Relaxed crystal structures

GaB4N5 (I-4m2), relaxed in r2SCAN:
{"group": "I-4m2", "cell": {"a": 2.651, "c": 19.407}, "sites": [["Ga", "2a", 0, 0, 0], ["B", "4e", 0, 0, 0.6124], ["B", "4e", 0, 0, 0.2043], ["N", "4f", 0, 0.5, 0.0681], ["N", "4f", 0, 0.5, 0.6586], ["N", "2c", 0, 0.5, 0.25]]}

GaB4N5 (P3), relaxed in r2SCAN:
{"group": "P3", "cell": {"a": 5.157, "c": 17.961}, "sites": [["N", "1a", 0, 0, 0], ["N", "3d", 0.488, -0.0005, 0], ["B", "1b", "1/3", "2/3", 0.0272], ["B", "3d", 0.8394, 0.6694, 0.0278], ["N", "1b", "1/3", "2/3", 0.1161], ["N", "3d", 0.8362, 0.6663, 0.1164], ["B", "1c", "2/3", "1/3", 0.1442], ["B", "3d", 0.1656, 0.3334, 0.1442], ["N", "1c", "2/3", "1/3", 0.2325], ["N", "3d", 0.1659, 0.3333, 0.2325], ["B", "1a", 0, 0, 0.2605], ["B", "3d", 0.5005, 0.0001, 0.2604], ["N", "1a", 0, 0, 0.3489], ["N", "3d", 0.5007, 0.0001, 0.3486], ["B", "1b", "1/3", "2/3", 0.3761], ["B", "3d", 0.8318, 0.6659, 0.3767], ["N", "1b", "1/3", "2/3", 0.4645], ["N", "3d", 0.8302, 0.6654, 0.4649], ["B", "1c", "2/3", "1/3", 0.495], ["B", "3d", 0.1734, 0.3361, 0.4922], ["N", "1c", "2/3", "1/3", 0.5851], ["N", "3d", 0.1782, 0.3299, 0.5806], ["B", "1a", 0, 0, 0.5913], ["B", "3d", 0.4568, 0.0105, 0.6162], ["N", "3d", 0.3582, 0.0037, 0.699], ["Ga", "3d", 0.6771, -0.0009, 0.7459], ["N", "3d", 0.6737, 0.0001, 0.85], ["Ga", "3d", 0.3382, -0.001, 0.8961]]}

Be4GaO4N (Imm2), relaxed in r2SCAN:
{"group": "Imm2", "cell": {"a": 2.815, "b": 2.858, "c": 19.495}, "sites": [["Ga", "2a", 0, 0, 0], ["N", "2b", 0, 0.5, 0.0572], ["Be", "2a", 0, 0, 0.606], ["O", "2b", 0, 0.5, 0.6552], ["Be", "2a", 0, 0, 0.1988], ["O", "2b", 0, 0.5, 0.2474], ["Be", "2a", 0, 0, 0.791], ["O", "2b", 0, 0.5, 0.8397], ["Be", "2a", 0, 0, 0.3832], ["O", "2b", 0, 0.5, 0.4315]]}

GaAl4N5 (P3m1), relaxed in r2SCAN:
{"group": "P3m1", "cell": {"a": 3.108, "c": 76.172}, "sites": [["Ga", "1a", 0, 0, 0], ["N", "1a", 0, 0, 0.0255], ["Ga", "1b", "1/3", "2/3", 0.0344], ["N", "1b", "1/3", "2/3", 0.0599], ["Ga", "1c", "2/3", "1/3", 0.0688], ["N", "1c", "2/3", "1/3", 0.0944], ["Ga", "1a", 0, 0, 0.1033], ["N", "1a", 0, 0, 0.1288], ["Ga", "1b", "1/3", "2/3", 0.1377], ["N", "1b", "1/3", "2/3", 0.1632], ["Ga", "1c", "2/3", "1/3", 0.1722], ["N", "1c", "2/3", "1/3", 0.1979], ["Al", "1a", 0, 0, 0.2059], ["N", "1a", 0, 0, 0.2307], ["Al", "1b", "1/3", "2/3", 0.2389], ["N", "1b", "1/3", "2/3", 0.2638], ["Al", "1c", "2/3", "1/3", 0.272], ["N", "1c", "2/3", "1/3", 0.2969], ["Al", "1a", 0, 0, 0.3051], ["N", "1a", 0, 0, 0.3299], ["Al", "1b", "1/3", "2/3", 0.3381], ["N", "1b", "1/3", "2/3", 0.363], ["Al", "1c", "2/3", "1/3", 0.3712], ["N", "1c", "2/3", "1/3", 0.396], ["Al", "1a", 0, 0, 0.4042], ["N", "1a", 0, 0, 0.4291], ["Al", "1b", "1/3", "2/3", 0.4373], ["N", "1b", "1/3", "2/3", 0.4621], ["Al", "1c", "2/3", "1/3", 0.4704], ["N", "1c", "2/3", "1/3", 0.4952], ["Al", "1a", 0, 0, 0.5034], ["N", "1a", 0, 0, 0.5283], ["Al", "1b", "1/3", "2/3", 0.5365], ["N", "1b", "1/3", "2/3", 0.5613], ["Al", "1c", "2/3", "1/3", 0.5695], ["N", "1c", "2/3", "1/3", 0.5944], ["Al", "1a", 0, 0, 0.6026], ["N", "1a", 0, 0, 0.6274], ["Al", "1b", "1/3", "2/3", 0.6357], ["N", "1b", "1/3", "2/3", 0.6605], ["Al", "1c", "2/3", "1/3", 0.6687], ["N", "1c", "2/3", "1/3", 0.6936], ["Al", "1a", 0, 0, 0.7018], ["N", "1a", 0, 0, 0.7266], ["Al", "1b", "1/3", "2/3", 0.7348], ["N", "1b", "1/3", "2/3", 0.7597], ["Al", "1c", "2/3", "1/3", 0.7679], ["N", "1c", "2/3", "1/3", 0.7928], ["Al", "1a", 0, 0, 0.801], ["N", "1a", 0, 0, 0.8258], ["Al", "1b", "1/3", "2/3", 0.834], ["N", "1b", "1/3", "2/3", 0.8589], ["Al", "1c", "2/3", "1/3", 0.8671], ["N", "1c", "2/3", "1/3", 0.8919], ["Al", "1a", 0, 0, 0.9002], ["N", "1a", 0, 0, 0.925], ["Al", "1b", "1/3", "2/3", 0.9332], ["N", "1b", "1/3", "2/3", 0.9581], ["Al", "1c", "2/3", "1/3", 0.9662], ["N", "1c", "2/3", "1/3", 0.9909]]}
